Relaxed point defects in CaTiO3 (Pnma)

Each is one defect in a periodic cell, named by the atoms that it adds and removes. Nearby atoms may have rearranged, and its site needn't be the most stable one. Unless it was free, the lattice is the bulk crystal's, which may come from another functional.

One interstitial As atom (AsCa16O48Ti16, charge -1), loosely relaxed in r2SCAN:
81
Lattice="0 0 10.7247 -5.4507 -7.6239 5.3623 5.4507 -7.6239 5.3623" pbc="T T T"
Ca -0.208 -2.021 2.701
O 1.124 -3.599 3.814
O -1.58 -3.493 4.197
Ca -2.842 -5.716 5.241
O -0.292 -5.721 5.157
Ti -0.051 -7.634 5.443
Ca 2.999 -5.718 5.4
Ti -0.048 -3.805 5.445
Ti -0.004 -0.027 5.385
O 0.194 -1.865 5.782
O -3.894 -7.404 6.473
O 1.633 -7.288 6.482
O 1.635 -4.15 6.483
O -1.095 -7.773 6.891
O 4.331 -7.359 6.895
O -1.08 -3.674 6.904
O 2.873 -9.539 7.569
O -2.729 -9.61 7.687
As -1.838 -5.705 7.847
Ti 2.711 -11.41 8.038
Ca 0.68 -5.72 8.029
Ca -0.284 -9.568 8.096
Ti -2.906 -7.75 8.077
Ti 2.776 -7.699 8.057
Ca -0.28 -1.865 8.095
O 2.881 -5.718 8.454
O -3.32 -5.742 8.922
O 1.18 -11.143 9.148
O 1.172 -7.901 9.12
O 1.173 -3.535 9.122
O -4.437 -8.05 9.159
O -1.565 -11.157 9.603
O 3.851 -7.99 9.613
O -1.613 -7.989 9.656
O -1.616 -3.443 9.662
O -0.003 -13.342 10.308
O -0.05 -5.717 10.294
Ca -2.99 -9.596 10.643
Ti -0.041 -11.4 10.723
Ca 2.501 -9.554 10.719
Ti -0.055 -7.615 10.686
Ti -0.058 -3.817 10.684
Ca 2.957 -5.716 10.788
Ca -2.438 -5.719 10.963
O 0.134 -9.512 11.09
O 0.138 -1.921 11.091
O 1.559 -11.646 11.832
O -3.868 -7.32 11.838
O 1.586 -7.304 11.838
O 1.585 -4.131 11.84
O -1.119 -11.698 12.258
O -1.099 -7.313 12.281
O 4.296 -7.338 12.301
O -1.099 -4.122 12.282
O -2.581 -9.522 12.928
O 2.734 -9.446 13.039
Ca 0 -13.341 13.447
Ti -2.677 -11.359 13.42
Ti 2.54 -11.293 13.438
Ca -0.214 -9.416 13.426
Ti -2.741 -7.65 13.4
Ti 2.655 -7.579 13.38
Ti 2.652 -3.851 13.38
Ca 0.155 -5.719 13.496
O -2.781 -5.718 13.694
O 2.63 -5.717 13.839
O 1.013 -11.021 14.517
O -4.27 -7.916 14.511
O 1.125 -7.843 14.534
O -1.579 -7.946 14.917
O -1.599 -11.068 14.974
O 3.886 -7.903 14.966
O -0.174 -13.342 15.739
Ca 2.462 -9.46 16.011
Ti -0.004 -11.412 16.112
Ca -2.945 -9.503 16.089
Ti 5.41 -7.657 16.085
O 0.2 -9.574 16.505
O 1.583 -11.743 17.202
O -1.156 -11.716 17.661
Ca 0.202 -13.34 18.68

One interstitial As atom (AsCa16O48Ti16, charge +1), loosely relaxed in r2SCAN:
81
Lattice="0 0 10.7247 -5.4507 -7.6239 5.3623 5.4507 -7.6239 5.3623" pbc="T T T"
Ca -0.144 -1.819 2.674
O 1.212 -3.49 3.817
O -1.364 -3.277 3.998
O -0.171 -5.688 4.951
Ca -2.676 -6.377 5.227
Ti 0.107 -3.851 5.292
Ti 5.402 -7.598 5.354
Ca 2.968 -5.688 5.427
As -2.7 -3.814 5.422
O 0.089 -1.871 5.784
O 1.53 -7.249 6.487
O 1.542 -4.113 6.474
O -4.007 -7.456 6.656
O 4.225 -7.281 6.822
O -1.214 -7.314 6.889
O -1.225 -4.009 6.911
O 2.8 -9.485 7.571
O -2.584 -9.551 7.672
Ca 0.167 -5.685 7.94
Ti 2.7 -7.635 7.991
Ti -2.708 -7.604 8.088
Ti 2.705 -3.826 8.086
Ca -0.268 -1.895 8.082
Ca -0.165 -9.539 8.15
O 2.599 -5.677 8.425
O -2.788 -5.73 8.547
O 1.14 -3.471 9.139
O 1.202 -11.215 9.157
O 1.205 -7.897 9.19
O -4.223 -7.95 9.258
O 4.014 -7.761 9.441
O -1.537 -11.13 9.616
O -1.521 -7.977 9.596
O -1.59 -3.508 9.615
O -0.056 -13.366 10.305
O -0.109 -5.717 10.253
Ca -2.955 -9.541 10.643
Ti -5.402 -7.642 10.732
Ti -0.016 -7.559 10.71
Ca 2.986 -5.653 10.745
Ti -0.007 -3.793 10.723
Ti -0.074 -11.379 10.785
Ca 2.646 -8.889 10.814
Ca -2.499 -5.714 10.83
O 0.175 -9.539 11.127
O 0.068 -1.922 11.079
O 1.605 -4.09 11.833
O -3.887 -7.314 11.887
O 1.534 -7.194 11.9
O 1.354 -11.942 12.137
O 4.222 -7.352 12.212
O -1.132 -7.333 12.243
O -1.127 -4.144 12.208
O -1.205 -11.747 12.257
O -2.606 -9.537 12.932
O 2.726 -9.494 13.101
Ti -2.7 -7.699 13.332
Ca 0.132 -13.427 13.416
Ca -0.178 -9.532 13.438
Ca 0.195 -5.708 13.37
Ti -2.688 -3.827 13.352
Ti 2.675 -11.427 13.53
Ti 2.696 -7.572 13.465
O -2.719 -5.728 13.697
O 2.625 -5.696 13.861
O 1.15 -11.051 14.633
O -4.205 -7.889 14.591
O 1.14 -7.895 14.57
O -1.517 -8.047 14.901
O 3.903 -7.921 14.923
O -1.586 -11.142 14.973
O -0.041 -13.302 15.739
Ca 2.508 -9.508 16.021
Ti 0.022 -11.435 16.119
Ca -2.965 -9.588 16.074
Ti 0.009 -7.664 16.099
O 0.105 -9.504 16.568
O 1.602 -11.703 17.209
O -1.123 -11.756 17.678
Ca 0.263 -13.355 18.73
Ti -2.687 -11.426 18.735

One interstitial As atom (AsCa16O48Ti16, charge +3), loosely relaxed in r2SCAN:
81
Lattice="0 0 10.7247 -5.4507 -7.6239 5.3623 5.4507 -7.6239 5.3623" pbc="T T T"
Ca -0.266 -1.94 2.694
O 1.156 -3.462 3.842
O -1.566 -3.634 4.277
Ca -3.428 -5.716 4.783
O 0.099 -5.718 5.045
Ti 0.006 -3.81 5.303
Ti 5.334 -7.673 5.416
Ca 2.862 -5.716 5.428
O 0.023 -1.956 5.843
O -3.842 -7.35 6.545
O 1.649 -7.371 6.534
O 1.647 -4.065 6.535
As -1.907 -5.719 6.727
O 4.354 -7.409 6.987
O -0.98 -7.2 7.153
O -0.98 -4.237 7.152
O -2.57 -9.556 7.599
O 2.812 -9.533 7.74
Ti 2.724 -7.634 8.067
Ca -0.185 -9.547 8.175
Ti -2.862 -7.848 8.172
Ca 0.514 -5.717 8.202
Ca -0.184 -1.889 8.175
O -2.742 -5.719 8.369
O 2.798 -5.719 8.461
O 1.17 -11.309 9.184
O -4.345 -8.005 9.199
O 1.173 -7.858 9.211
O 1.175 -3.578 9.213
O -1.586 -11.106 9.626
O -1.629 -7.981 9.659
O 3.879 -7.95 9.653
O -1.627 -3.455 9.658
O -0.194 -13.343 10.386
O -0.163 -5.718 10.392
Ca 2.508 -9.595 10.651
Ti -0.036 -7.622 10.746
Ti -0.035 -3.811 10.746
Ti -0.116 -11.384 10.777
Ca -3.001 -9.579 10.782
Ti 5.361 -7.662 10.775
Ca -2.569 -5.717 10.798
Ca 2.938 -5.717 10.785
O 0.156 -9.533 11.081
O 0.157 -1.903 11.081
O -3.862 -7.452 11.802
O 1.607 -11.71 11.908
O 1.563 -7.304 11.905
O 1.561 -4.132 11.907
O -1.1 -11.653 12.346
O -1.104 -7.438 12.308
O 4.284 -7.313 12.314
O -1.107 -3.998 12.305
O 2.882 -9.505 12.96
O -2.638 -9.527 13.102
Ti -2.76 -7.648 13.326
Ca 0.161 -13.341 13.399
Ti -2.727 -11.423 13.43
Ca -0.265 -9.493 13.419
Ti 2.684 -7.582 13.402
O -2.751 -5.718 13.436
Ca 0.103 -5.716 13.384
Ti 2.684 -3.852 13.402
Ti 2.592 -11.213 13.532
O 2.619 -5.718 13.849
O -4.28 -7.75 14.545
O 1.108 -11.058 14.561
O 1.157 -7.976 14.566
O -1.569 -11.11 15.014
O 3.864 -7.954 14.989
O -1.565 -7.804 15.003
O -0.049 -13.343 15.757
Ca -2.941 -9.464 16.014
Ti 0.008 -7.624 16.025
Ti -0.089 -11.394 16.139
Ca 2.451 -9.48 16.144
O 0.024 -9.481 16.568
O 1.587 -11.609 17.165
O -1.168 -11.749 17.675
Ca 0.105 -13.342 18.664
Ti 2.69 -11.408 18.689

One interstitial As atom (AsCa16O48Ti16, charge +5), loosely relaxed in r2SCAN:
81
Lattice="0 0 10.7247 -5.4507 -7.6239 5.3623 5.4507 -7.6239 5.3623" pbc="T T T"
Ti -2.696 -3.784 2.685
Ti 2.665 -3.811 2.681
Ca -0.119 -1.871 2.766
O 1.171 -3.506 3.834
O -1.517 -3.589 4.208
O 0.103 -5.718 5.018
Ca -2.181 -5.717 5.212
Ti 0.053 -7.619 5.387
Ca 2.95 -5.717 5.415
Ti 0.053 -3.818 5.385
Ti 0.004 -0.072 5.492
O 0.04 -1.947 5.764
O -3.738 -7.171 6.136
O 1.679 -7.393 6.491
O 1.677 -4.043 6.493
O -1.159 -7.276 6.925
O 4.824 -7.025 6.885
O -1.161 -4.157 6.924
O 3.039 -9.473 7.646
O -2.804 -9.411 7.636
Ca -0.343 -9.406 8.023
Ca 0.239 -5.716 7.966
Ca -0.342 -2.031 8.021
Ti 2.605 -7.685 8.123
Ti -2.809 -7.614 8.059
O -3.675 -5.716 8.093
Ti 2.606 -3.75 8.122
O 2.632 -5.719 8.388
O 1.148 -10.958 9.069
O 1.156 -7.978 9.162
O 1.157 -3.46 9.162
O -4.305 -7.888 9.268
O -1.633 -7.711 9.535
O -1.632 -3.727 9.535
O -1.625 -11.066 9.629
O 3.919 -7.755 9.611
O 0.02 -13.343 10.204
O 0.08 -5.718 10.295
Ti -0.021 -11.18 10.49
Ti -0.022 -0.255 10.489
Ca -2.965 -9.47 10.72
Ca 2.619 -9.504 10.663
Ti -0.033 -7.548 10.774
Ca -2.642 -5.719 10.844
Ti -0.033 -3.888 10.775
Ca 2.807 -5.716 10.852
O 0.081 -9.486 11.135
O 0.079 -1.95 11.134
O 1.712 -11.89 11.499
As 0.708 -13.343 11.881
O -3.826 -7.472 11.874
O 1.554 -7.355 11.869
O 1.553 -4.08 11.871
O -0.627 -12.037 12.246
O -1.153 -7.261 12.224
O -1.154 -4.176 12.223
O 4.277 -7.536 12.391
O -2.41 -9.589 13.008
O 2.647 -9.646 12.999
Ti 2.644 -11.445 13.421
Ti -2.696 -7.649 13.411
Ti 2.663 -7.626 13.405
Ca 0.204 -5.718 13.417
Ca -0.12 -9.563 13.49
O -2.868 -5.719 13.724
O 2.675 -5.716 13.76
Ca -0.533 -13.342 14.134
O -4.303 -8.105 14.431
O 1.146 -11.168 14.631
O 1.17 -7.926 14.557
O -1.518 -7.846 14.935
O -1.532 -11.305 14.975
O 3.825 -7.993 14.991
Ca -2.833 -9.554 16.026
Ca 2.486 -9.589 16.081
O -0.062 -13.341 16.228
Ti 0.005 -11.364 16.214
O 0.042 -9.488 16.49
O 1.625 -11.588 17.236
O -1.175 -11.522 17.751
Ca 0.189 -13.341 18.62

One interstitial As atom (AsCa16O48Ti16, charge +2, atomic moments summing to 0.7 μB), relaxed in r2SCAN:
81
Lattice="0 0 10.7247 -5.4507 -7.6239 5.3623 5.4507 -7.6239 5.3623" pbc="T T T"
Ca -0.186 -1.829 2.696
O 1.176 -3.496 3.784
O -1.455 -3.285 4.162
O -0.182 -5.691 4.956
Ca -2.679 -6.568 5.152
Ti 0.162 -3.833 5.292
Ca 2.974 -5.713 5.402
As -2.619 -4.063 5.523
O 0.142 -1.882 5.779
O 1.544 -7.265 6.476
O 1.543 -4.147 6.486
O -4.018 -7.428 6.657
O 4.225 -7.287 6.842
O -1.233 -7.335 6.86
O -1.266 -3.986 6.868
O 2.807 -9.484 7.636
O -2.604 -9.547 7.678
Ca 0.146 -5.708 7.934
Ti 2.697 -7.599 7.997
Ca -0.184 -9.528 8.144
Ti -2.717 -7.596 8.073
Ti 2.719 -3.829 8.077
Ca -0.231 -1.861 8.077
O 2.589 -5.685 8.439
O -2.81 -5.68 8.512
O -4.248 -7.932 9.24
O 1.161 -7.868 9.16
O 1.15 -3.46 9.151
O 1.242 -11.153 9.257
O 3.951 -7.781 9.508
O -1.559 -11.14 9.603
O -1.552 -7.914 9.584
O -1.568 -3.453 9.636
O -0.015 -13.337 10.342
O -0.134 -5.682 10.27
Ca -2.931 -9.509 10.612
Ti -0.096 -11.392 10.741
Ca 2.53 -9.056 10.703
Ti -5.424 -7.641 10.72
Ti -0.025 -7.562 10.698
Ca 2.998 -5.698 10.747
Ti 0.023 -3.807 10.731
Ca -2.518 -5.712 10.816
O 0.104 -9.497 11.08
O 0.087 -1.905 11.105
O 1.561 -7.248 11.847
O 1.621 -4.098 11.815
O -3.877 -7.31 11.876
O 1.353 -11.685 12.165
O -1.139 -7.306 12.235
O 4.271 -7.331 12.239
O -1.209 -11.759 12.253
O -1.113 -4.083 12.266
O -2.616 -9.55 12.908
O 2.766 -9.488 13.034
Ti -2.688 -7.716 13.281
Ti -2.701 -3.813 13.341
Ca 0.163 -13.397 13.38
Ca -0.151 -9.55 13.406
Ti 2.716 -7.586 13.41
Ca 0.193 -5.723 13.372
Ti 2.665 -11.378 13.633
O -2.722 -5.714 13.733
O 2.611 -5.698 13.83
O -4.193 -7.891 14.598
O 1.165 -7.902 14.555
O 1.187 -11.004 14.69
O -1.48 -8.098 14.859
O 3.906 -7.901 14.924
O -1.564 -11.153 14.96
O -0.022 -13.296 15.72
Ti -0.002 -11.428 16.135
Ca -2.945 -9.632 16.065
Ca 2.521 -9.46 16.083
Ti 0.031 -7.666 16.07
Ti 5.395 -7.634 16.089
O 0.11 -9.505 16.578
O 1.588 -11.709 17.256
O -1.121 -11.753 17.676
Ca 0.272 -13.371 18.741
Ti -2.694 -11.437 18.721

One interstitial As atom (AsCa16O48Ti16, charge +4, atomic moments summing to 0.8 μB), loosely relaxed in r2SCAN:
81
Lattice="0 0 10.7247 -5.4507 -7.6239 5.3623 5.4507 -7.6239 5.3623" pbc="T T T"
Ca -0.259 -1.943 2.688
O 1.147 -3.48 3.846
O -1.585 -3.692 4.243
Ca -3.337 -5.719 4.686
O 0.082 -5.717 5.02
Ti -0.024 -3.849 5.304
Ca 2.858 -5.715 5.45
O -0.059 -1.979 5.817
O 1.613 -7.372 6.537
O 1.611 -4.062 6.539
O -3.677 -7.156 6.594
As -2.191 -5.717 6.883
O 4.367 -7.398 6.964
O -1.088 -7.137 7.119
O -1.089 -4.296 7.119
O -2.602 -9.57 7.598
O 2.809 -9.518 7.746
Ca -0.158 -9.564 8.145
Ti 2.729 -7.619 8.065
Ca -0.159 -1.874 8.145
Ca 0.472 -5.716 8.153
Ti -2.809 -7.901 8.258
O 2.782 -5.718 8.435
O -2.766 -5.718 8.552
O 1.182 -11.316 9.185
O -4.349 -8.035 9.196
O 1.167 -7.856 9.204
O 1.169 -3.58 9.207
O -1.577 -11.095 9.633
O 3.871 -7.909 9.641
O -1.593 -8.058 9.667
O -1.591 -3.377 9.667
O -0.149 -13.344 10.362
O -0.162 -5.719 10.39
Ca 2.58 -9.613 10.639
Ti -0.129 -11.393 10.725
Ti 0.013 -7.632 10.746
Ti 0.013 -3.8 10.748
Ca -3.046 -9.621 10.801
Ti 5.362 -7.673 10.772
Ca 2.946 -5.719 10.76
Ca -2.559 -5.717 10.882
O 0.258 -9.575 11.116
O 0.259 -1.862 11.116
O -3.877 -7.521 11.793
O 1.564 -7.275 11.906
O 1.562 -4.163 11.907
O 1.772 -11.905 11.958
O -1.086 -11.666 12.324
O -1.103 -7.461 12.286
O 4.28 -7.333 12.319
O -1.105 -3.975 12.285
O 2.849 -9.491 12.961
O -2.639 -9.542 13.108
Ti -2.743 -7.67 13.304
O -2.786 -5.719 13.325
Ca 0.157 -13.341 13.43
Ti -2.722 -11.439 13.428
Ca -0.258 -9.49 13.412
Ti 2.668 -7.569 13.399
Ca 0.093 -5.716 13.368
Ti 2.668 -3.867 13.398
Ti 2.642 -11.158 13.625
O 2.642 -5.719 13.869
O -4.27 -7.744 14.545
O 1.101 -11.024 14.56
O 1.146 -7.956 14.57
O -1.579 -11.151 15.002
O 3.872 -7.966 14.996
O -1.586 -7.743 14.968
O -0.039 -13.342 15.795
Ca -2.87 -9.447 16
Ti -0.024 -7.585 16.028
Ti -0.089 -11.385 16.136
Ti 5.321 -7.666 16.087
Ca 2.403 -9.437 16.164
O -0.06 -9.456 16.542
O 1.572 -11.539 17.158
O -1.172 -11.729 17.681
Ca 0.099 -13.343 18.64
Ti 2.708 -11.389 18.668
